Relaxed structures: amorphous Si58Ca16Ti15B11 oxide

A learned potential made each cell by melting and quenching, and DFT then relaxed it at 0 K.

A cell of the glass, with its volume free (B4Ca6O64Si21Ti5), relaxed in r2SCAN+rVV10:
100
Lattice="11.129 0 0 0 11.129 0 0 0 11.129" pbc="T T T"
O 9.922 2.763 0.01
O 1.651 7.223 0.009
Si 6.018 3.056 0.151
Si 3.982 1.267 0.279
O 9.856 10.698 0.312
B 0.127 2.871 0.413
O 7.555 3.191 0.585
O 9.066 5.277 0.593
O 5.529 1.608 0.671
O 7.827 8.789 0.689
O 5.126 4.172 0.916
Ti 7.906 6.884 0.879
O 0.534 3.556 1.451
O 3.817 6.184 1.536
Si 2.379 7.058 1.465
O 0.927 0.117 1.559
O 3.099 1.522 1.663
Si 10.636 10.518 1.756
O 2.85 8.54 1.946
O 10.824 8.922 1.933
Si 5.174 5.409 2.002
O 6.551 6.259 1.951
Ca 2.604 4.089 2.112
O 9.374 7.083 2.129
O 1.434 6.131 2.355
Si 2.037 0.681 2.586
Ca 10.546 5.238 2.555
B 9.804 8.268 2.648
O 9.782 0.018 2.956
Si 3.393 9.168 3.325
O 5.016 4.616 3.396
O 2.776 10.666 3.425
O 4.996 9.309 3.477
O 1.303 1.68 3.61
O 9.266 8.786 3.732
O 7.393 10.197 4.073
Si 9.02 10.411 4.246
Ca 7.034 3.776 4.306
O 2.096 4.08 4.273
O 9.238 4.566 4.344
O 2.861 8.203 4.5
Si 6.082 9.541 4.672
Si 1.397 2.76 4.811
O 8.664 0.935 4.937
O 6.315 8.104 5.413
O 11.083 3.024 5.492
Ca 4.049 4.237 5.461
O 9.974 10.047 5.581
O 5.788 2.315 5.699
Si 9.769 3.945 5.703
O 4.181 6.629 5.735
B 3.206 7.635 5.683
O 5.482 10.642 5.732
O 6.43 5.324 5.905
O 2.407 2.187 5.95
B 8.875 1.504 6.108
Si 5.785 6.779 6.2
O 8.589 2.893 6.257
Si 5.521 0.943 6.504
O 1.926 10.715 6.524
O 2.59 8.02 6.808
Si 2.552 0.969 7.028
O 9.909 4.927 7.013
Si 9.637 10.349 7.097
O 9.398 0.888 7.244
O 4.13 0.96 7.358
O 8.115 9.759 7.447
Ca 6.774 3.655 7.647
O 4.536 3.956 7.591
O 6.712 0.863 7.7
Ti 1.659 9.286 7.724
O 5.836 7.095 7.797
O 10.852 10.145 8.129
O 1.722 1.403 8.366
Si 7.094 10.565 8.448
O 0.772 7.852 8.547
O 10.974 3.077 8.564
Si 10.133 4.477 8.556
O 2.922 9.777 8.904
O 5.656 9.999 8.903
O 2.18 4.1 9.008
Si 1.374 2.757 9.179
Ti 4.058 3.95 9.242
O 8.677 4.062 9.288
Ca 10.323 0.887 9.48
O 10.788 5.559 9.518
Ti 5.488 6.961 9.582
O 5.913 3.31 9.702
O 4.347 5.644 9.827
Si 4.281 9.759 9.795
O 8.094 10.62 9.774
Ti 0.183 7.251 10.032
O 3.525 2.353 10.322
O 9.781 8.331 10.255
O 7.054 6.544 10.402
O 4.576 8.31 10.423
O 0.944 2.161 10.652
Si 8.84 9.532 10.814
O 3.988 10.857 10.948
Si 8.774 3.912 10.956

A cell of the glass, with its volume free (B4Ca6O66Si21Ti6), relaxed in r2SCAN+rVV10:
103
Lattice="11.3906 0 0 0 11.3906 0 0 0 11.3906" pbc="T T T"
O 6.653 7.974 0.089
O 10.893 10.883 0.112
O 6.576 1.045 0.16
O 8.397 9.983 0.228
O 1.072 3.659 0.321
O 1.358 8.602 0.438
Si 11.329 7.889 0.649
Si 6.869 6.523 0.742
O 10.096 2.312 0.868
O 5.653 3.486 0.874
Si 9.756 10.25 1.042
Si 5.864 1.878 1.34
O 0.228 6.446 1.331
Ti 2.932 9.059 1.259
Si 0.039 2.946 1.384
O 8.296 6.377 1.501
O 4.399 1.265 1.649
O 10.348 8.823 1.585
O 5.719 6.214 1.863
O 0.995 1.94 2.259
O 3.768 7.646 2.258
O 2.866 10.571 2.294
O 9.45 11.27 2.267
O 10.89 4.129 2.438
B 4.609 6.62 2.535
O 6.681 2.13 2.691
Ca 8.826 2.586 2.664
Si 0.129 5.617 2.689
Si 3.74 0.386 2.855
Ti 8.595 6.359 3.321
Ca 5.659 4.121 3.411
O 1.583 5.358 3.387
B 1.6 1.989 3.469
O 4.247 5.887 3.632
O 1.57 8.348 3.598
O 2.808 1.416 3.705
O 10.458 6.343 3.679
O 7.769 4.821 3.791
O 0.186 10.711 3.753
O 4.942 11.228 3.82
Si 10.053 11.241 3.779
O 7.466 7.701 3.851
Ti 2.854 7.148 4.22
O 9.998 1.387 4.332
O 1.041 2.735 4.497
Si 0.998 9.554 4.564
O 9.05 10.24 4.557
Ti 1.81 4.536 5.121
O 3.815 8.232 5.235
O 2.261 10.3 5.297
Si 5.369 0.082 5.362
Ti 10.698 2.845 5.506
O 3.477 3.788 5.465
Si 7.42 7.488 5.478
O 6.985 0.07 5.639
O 9.039 3.5 5.64
O 8.756 6.5 5.639
O 2.041 6.271 5.656
O 0.051 8.908 5.671
O 4.814 1.523 5.772
O 6.092 3.692 5.8
O 6.357 6.357 5.919
Si 8.187 10.338 5.926
O 0.192 4.457 5.997
Ti 7.576 4.877 5.96
Ca 11.018 6.785 6.086
O 7.482 8.902 6.228
Si 3.359 9.475 6.219
Si 4.665 3.035 6.258
O 4.703 10.401 6.358
O 10.819 2.001 7.115
O 9.099 10.927 7.081
Ca 8.241 1.66 7.189
O 2.797 9.115 7.638
Ca 11.082 9.856 7.634
O 7.886 4.726 7.744
O 4.339 2.985 7.83
O 10.397 7.743 8.015
Si 10.806 2.498 8.681
B 8.891 4.695 8.669
O 9.526 3.468 8.81
O 7.238 1.179 8.941
O 0.821 3.169 9.114
O 0.961 10.605 9.303
Si 4.523 2.6 9.375
O 9.267 5.774 9.388
Si 9.634 7.375 9.355
Ca 3.202 10.281 9.414
O 10.549 1.143 9.508
O 8.305 8.332 9.524
O 4.746 0.978 9.642
O 5.758 3.502 9.899
Si 6.345 0.492 10.018
O 6.398 10.235 10.019
O 3.216 3.087 10.194
Si 0.261 0.224 10.306
Si 1.664 2.808 10.473
O 10.564 7.648 10.65
Si 7.435 9.133 10.635
O 1.452 1.233 10.82
B 6.016 4.114 11.082
O 6.654 5.318 11.061
O 3.903 9.466 11.339

A cell of the glass, with its volume free (B4Ca6O64Si21Ti5), relaxed in r2SCAN+rVV10:
100
Lattice="11.5371 0 0 0 11.5371 0 0 0 11.5371" pbc="T T T"
O 5.861 6.271 0.335
B 8.078 9.491 0.251
O 4.511 1.528 0.384
O 1.401 7.08 0.58
O 7.389 8.37 0.559
O 11.476 9.292 0.643
Ti 2.499 1.299 0.671
Ca 3.866 7.371 0.754
O 1.035 0.149 0.854
Si 1.102 5.529 1.151
O 8.809 10.213 1.151
O 2.661 5.317 1.657
Si 0.457 10.444 1.692
O 2.181 2.473 1.967
Ca 6.351 4.977 2.063
O 11.509 5.376 2.218
O 3.422 0.183 2.256
B 9.456 9.923 2.294
O 7.184 2.935 2.392
O 4.121 9.06 2.389
Ca 5.166 1.846 2.626
O 1.638 9.747 2.579
O 10.607 10.689 2.559
Si 3.148 10.278 2.891
O 4.477 3.917 3.012
O 4.448 6.487 2.97
Si 3.483 5.149 3.058
O 8.995 9.02 3.2
B 7.857 2.262 3.346
Ca 9.895 4.588 3.439
O 7.938 5.799 3.37
Ti 2.115 1.831 3.71
O 9.158 2.4 3.679
O 1.095 0.496 3.875
O 7.006 1.282 4.039
Ti 4.749 8.057 3.969
O 6.431 7.953 4.154
O 2.475 5.298 4.315
Ca 10.516 0.774 4.404
O 3.615 10.306 4.499
O 3.739 1.449 4.61
O 1.064 3.094 4.589
Si 8.851 9.298 4.795
Ti 7.641 6.447 4.964
O 7.787 10.504 4.973
Si 1.388 4.534 5.237
O 10.297 9.849 5.26
Si 7.066 0.36 5.396
O 11.498 5.344 5.356
Si 3.971 0.084 5.466
O 4.09 7.523 5.597
O 8.973 5.232 5.685
O 8.499 7.998 5.697
O 5.543 11.52 5.823
O 6.19 5.905 5.959
O 10.275 0.431 6.54
Si 10.332 4.98 6.496
O 7.883 1.091 6.551
O 1.976 4.396 6.739
Si 4.984 6.703 6.681
O 3.072 0.131 6.799
O 10.624 3.43 6.848
Si 10.636 10.291 6.829
O 0.73 10.522 6.912
O 10.799 8.639 7.449
Si 1.635 0.137 7.555
O 0.971 1.607 7.552
O 4.115 5.686 7.574
Si 8.976 0.603 7.737
O 5.614 7.808 7.713
O 10.438 5.932 7.808
Si 2.586 5.332 7.913
O 9.263 10.434 7.859
Si 11.196 2.462 8.04
O 1.724 6.722 7.972
Ca 8.37 8.303 8.145
Ti 0.023 7.282 8.276
O 9.944 1.635 8.612
O 6.402 9.964 8.657
O 3.791 9.528 8.773
Si 5.248 8.848 8.888
O 7.787 0.637 8.954
O 1.831 11.214 9.112
O 0.188 3.431 9.217
O 2.551 4.553 9.326
Si 7.093 11.009 9.733
O 7.611 7.079 9.768
Si 2.837 10.238 9.871
O 11.415 7.739 10.038
Si 1.446 3.696 10.182
O 5.299 8.235 10.402
O 8.095 10.002 10.513
O 2.148 9.047 10.741
O 5.997 0.011 10.794
O 2.082 2.328 10.753
O 3.634 11.169 10.948
Si 6.657 7.351 10.989
B 4.777 0.43 11.195
Si 0.773 8.29 11.247
O 0.9 4.631 11.369

A cell of the glass, with its volume free (B4Ca5O65Si21Ti6), relaxed in r2SCAN+rVV10:
101
Lattice="11.1847 0 0 0 11.1847 0 0 0 11.1847" pbc="T T T"
O 10.723 3.755 0.237
O 0.5 8.04 0.165
Si 10.97 9.505 0.282
Ca 8.421 2.427 0.464
O 2.328 0.429 0.861
Si 11.016 6.806 1.01
O 7.751 5.016 1.082
O 2.835 8.916 1.159
O 9.972 1.124 1.356
O 1.809 2.951 1.433
O 0.877 5.588 1.395
O 7.271 9.34 1.397
Si 0.543 3.98 1.55
O 11.146 9.947 1.855
Si 2.083 1.45 2.069
O 10.173 7.528 2.207
O 7.36 2.129 2.265
Si 10.629 0.257 2.466
O 4.817 8.023 2.567
Si 3.248 8.382 2.61
Si 7.776 5.336 2.709
Ti 6.539 8.475 2.828
O 7.366 6.907 2.935
O 0.842 0.985 3.044
O 3.395 1.449 2.994
O 11.138 3.682 3.014
O 2.315 7.124 3.009
O 9.264 5.134 3.224
O 6.709 4.392 3.47
Si 6.923 2.75 3.628
Ti 10.121 8.867 3.568
O 3.012 9.602 3.655
O 9.829 10.689 3.688
B 10.442 4.694 3.878
O 0.244 5.74 4.153
Si 1.245 6.941 4.217
O 5.593 2.071 4.261
O 0.442 8.384 4.338
O 6.947 9.499 4.283
Si 4.115 1.583 4.438
O 7.95 2.585 4.88
Ca 0.946 2.699 5.089
Si 3.584 9.786 5.147
O 3.229 2.673 5.239
O 10.218 4.016 5.154
O 4.045 0.163 5.292
O 9.109 8.505 5.262
O 2.102 6.928 5.583
O 4.633 8.662 5.569
Si 7.656 9.192 5.718
O 10.128 1.567 5.842
Si 9.197 2.919 5.784
O 2.407 9.58 6.297
O 10.806 10.05 6.406
O 1.26 0.971 6.644
B 3.123 3.065 6.642
O 6.918 8.064 6.616
O 7.857 10.497 6.72
Si 10.949 0.444 6.761
O 2.065 3.889 6.817
Si 2.147 8.032 6.784
Ti 10.227 8.383 7.04
O 8.806 3.539 7.236
O 9.549 6.504 7.303
Ti 5.208 7.993 7.302
O 3.938 2.458 7.519
O 0.758 7.822 7.594
Ca 3.142 0.341 7.673
O 3.334 7.462 7.682
O 10.126 0.545 8.186
Ti 9.128 5.061 8.195
Ca 1.701 5.483 8.211
O 5.091 9.61 8.211
O 9.413 9.069 8.436
Ti 8.625 10.782 8.382
O 5.522 6.743 8.614
O 10.719 4.703 9.205
O 3.539 4.943 9.38
O 7.849 0.983 9.452
O 5.484 0.538 9.574
O 2.333 1.263 9.57
O 7.963 5.088 9.621
Si 5.676 10.112 9.628
Ca 4.1 2.805 9.736
B 6.593 1.441 9.78
Si 4.531 6.134 9.772
O 7.254 9.703 9.838
O 2.725 9.907 9.947
O 6.337 2.605 10.343
O 3.56 7.297 10.411
Si 1.914 0.07 10.51
O 0.4 10.656 10.53
B 10.508 4.827 10.554
O 5.611 5.627 10.9
Si 7.229 5.764 10.905
O 7.62 7.335 10.945
Si 3.492 8.818 10.888
O 5.01 9.41 10.914
O 10.115 6.039 11.067
O 9.413 9.363 11.11
Si 7.888 8.889 11.153

A cell of the glass, with its volume free (B4Ca6O64Si21Ti5), relaxed in r2SCAN+rVV10:
100
Lattice="11.1599 0 0 0 11.1599 0 0 0 11.1599" pbc="T T T"
Ti 9.086 1.37 0.118
Si 6.86 3.618 0.064
Si 8.672 7.842 0.061
O 5.518 10.364 0.132
O 2.84 7.817 0.513
O 7.422 8.68 0.688
Si 7.043 10.265 0.706
O 7.99 2.684 0.761
Ca 4.531 5.79 0.936
Si 3.032 0.032 0.961
O 3.87 1.428 0.952
O 6.563 4.872 1.04
O 10.635 4.101 1.081
O 9.502 7.143 1.272
O 3.49 3.885 1.364
O 10.266 1.489 1.526
O 1.719 0.667 1.629
Si 3.01 8.417 2.02
O 3.409 9.971 1.967
Ti 2.581 2.487 2.128
Ca 8.583 5.056 2.197
O 7.285 10.95 2.157
Si 10.624 2.924 2.254
O 10.357 9.655 2.624
O 4.333 7.648 2.655
O 0.938 2.776 2.946
Ti 9.878 8.062 2.887
O 1.707 8.2 2.917
O 9.596 3.447 3.347
Ca 0.555 0 3.494
O 3.574 2.446 3.635
O 8.184 7.926 3.586
O 5.75 9.656 3.618
Si 6.711 10.933 3.675
O 5.817 1.087 3.882
O 10.893 6.904 3.913
Si 4.962 8.359 4.049
Si 1.302 7.208 4.222
O 2.3 5.996 4.285
O 7.727 5.494 4.399
O 5.714 3.675 4.458
Si 4.926 2.202 4.581
Si 7.575 7.093 4.81
O 5.96 7.342 4.778
O 10.152 0.724 4.855
O 7.729 10.83 4.907
O 3.742 8.801 4.96
Ca 3.331 4.391 5.203
Si 6.99 4.293 5.331
O 1.992 10.826 5.36
Ca 10.128 2.887 5.54
O 1.335 8.203 5.533
Si 9.153 10.973 5.69
Si 2.453 9.366 5.783
O 7.99 3.256 5.909
O 9.684 9.424 5.867
O 4.293 2.103 6.024
O 8.317 7.498 6.207
O 1.607 3.588 6.314
O 6.232 5.322 6.367
B 9.327 8.355 6.639
Ca 2.35 1.379 6.945
O 8.996 0.4 7.225
O 10.79 4.588 7.166
B 0.964 4.206 7.303
O 4.793 7.503 7.296
O 2.918 9.371 7.372
O 0.156 1.667 7.479
O 4.009 5.021 7.482
Si 5.343 5.993 7.492
O 9.954 8.133 7.855
O 8.756 5.43 8.014
Si 10.247 0.78 8.244
B 9.967 4.845 8.254
Si 3.857 8.406 8.269
O 1.613 4.587 8.496
Si 3.217 4.297 8.701
O 10.881 10.5 8.744
O 6.201 6.035 8.843
O 3.404 2.689 8.896
Si 10.583 8.971 9.118
Si 7.7 5.551 9.238
O 3.023 7.332 9.167
O 4.785 9.294 9.278
O 10.346 4.511 9.508
O 9.757 1.552 9.619
O 7.563 4.083 9.844
O 0.782 8.35 9.77
O 3.782 4.802 10.131
O 8.161 6.623 10.33
O 9.524 8.863 10.33
Si 1.91 7.372 10.355
B 4.546 10.069 10.374
O 3.258 10.554 10.613
Ti 0.537 4.322 10.736
O 5.559 2.788 10.788
Ti 3.762 2.912 10.799
O 1.296 5.986 10.87
O 8.037 11.105 10.923
O 1.699 2.979 11.012

A cell of the glass, with its volume free (B4Ca6O64Si21Ti5), relaxed in r2SCAN+rVV10:
100
Lattice="11.1677 0 0 0 11.1677 0 0 0 11.1677" pbc="T T T"
O 1.012 2.587 0.046
O 2.019 10.347 0.221
O 7.977 1.493 0.584
Si 2.456 2.19 0.649
Si 9.564 7.944 0.6
O 3.355 3.566 0.685
Si 4.934 3.943 0.689
Ca 6.395 10.78 0.898
O 3.559 8.277 0.988
Ca 10.097 2.105 1.099
O 10.123 4.343 1.182
O 8.751 9.116 1.425
O 10.24 6.912 1.647
O 2.463 1.488 2.11
O 5.519 4.201 2.179
O 3.375 6.077 2.241
Si 10.488 5.43 2.272
O 4.517 10.672 2.361
O 0.948 5.336 2.549
Si 3.466 7.7 2.469
Si 8.416 9.287 2.998
O 10.097 1.574 3.149
O 7.037 10.18 3.06
O 5.14 2.058 3.161
Si 2.411 5.254 3.244
Ti 3.758 0.86 3.267
B 5.572 3.404 3.289
O 4.758 8.082 3.337
O 2.17 8.259 3.354
O 2.758 3.76 3.73
O 9.792 5.34 3.745
O 8.128 7.862 3.74
O 9.6 10.125 3.66
Ti 5.428 9.668 3.961
Si 9.931 0.449 4.211
O 6.069 3.743 4.485
O 2.596 6.117 4.651
O 2.472 1.366 4.811
Si 1.805 7.529 4.783
O 4.683 11.061 4.816
O 0.241 7.109 4.877
O 0.074 0.152 5.121
Si 10.675 5.673 5.063
Ca 6.259 1.538 5.239
O 8.684 0.826 5.285
O 0.524 4.436 5.306
Si 7.628 7.888 5.303
Ti 1.953 3.344 5.377
O 6.288 8.76 5.382
Si 1.379 0.723 5.845
O 7.429 6.364 5.983
O 8.837 8.628 6.045
O 2.264 8.312 6.123
Ca 5.564 4.725 6.382
O 9.721 5.786 6.364
O 3.095 4.162 6.534
O 1.071 2.122 6.628
B 8.411 5.574 6.59
Si 8.665 0.711 6.915
O 1.856 10.753 6.867
O 5.348 2.562 7.029
O 7.098 0.415 7.212
O 11.146 8.747 7.236
Si 1.531 9.21 7.284
O 7.997 4.541 7.398
Si 9.588 9.085 7.385
O 9.117 2.129 7.516
O 9.553 10.707 7.505
B 4.534 1.855 7.837
O 4.692 0.494 8.083
Si 3.094 4.063 8.182
Si 8.792 3.457 8.418
O 3.458 2.485 8.472
O 4.364 5.083 8.479
Si 6.145 11.041 8.461
O 8.843 8.377 8.607
O 6.377 9.48 8.678
O 1.914 9.068 8.837
Ca 0.724 2.123 8.902
O 1.764 4.378 8.946
O 6.444 6.545 8.979
O 10.156 3.829 9.131
O 7.635 3.091 9.485
O 0.078 0.095 9.642
Si 5.015 6.078 9.601
Ti 7.309 8.034 9.601
O 6.627 0.641 9.83
O 4.128 7.425 9.799
Ti 0.785 9.793 10.167
Si 7.066 2.051 10.573
Ca 0.345 4.817 10.585
O 4.255 10.176 10.569
O 3.281 1.127 10.866
O 8.439 7.251 10.853
Si 4.502 8.584 10.89
O 10.765 8.587 10.913
O 5.163 5.29 10.993
B 3.16 10.941 10.957
O 6.115 8.568 11.14
O 5.707 2.705 11.16
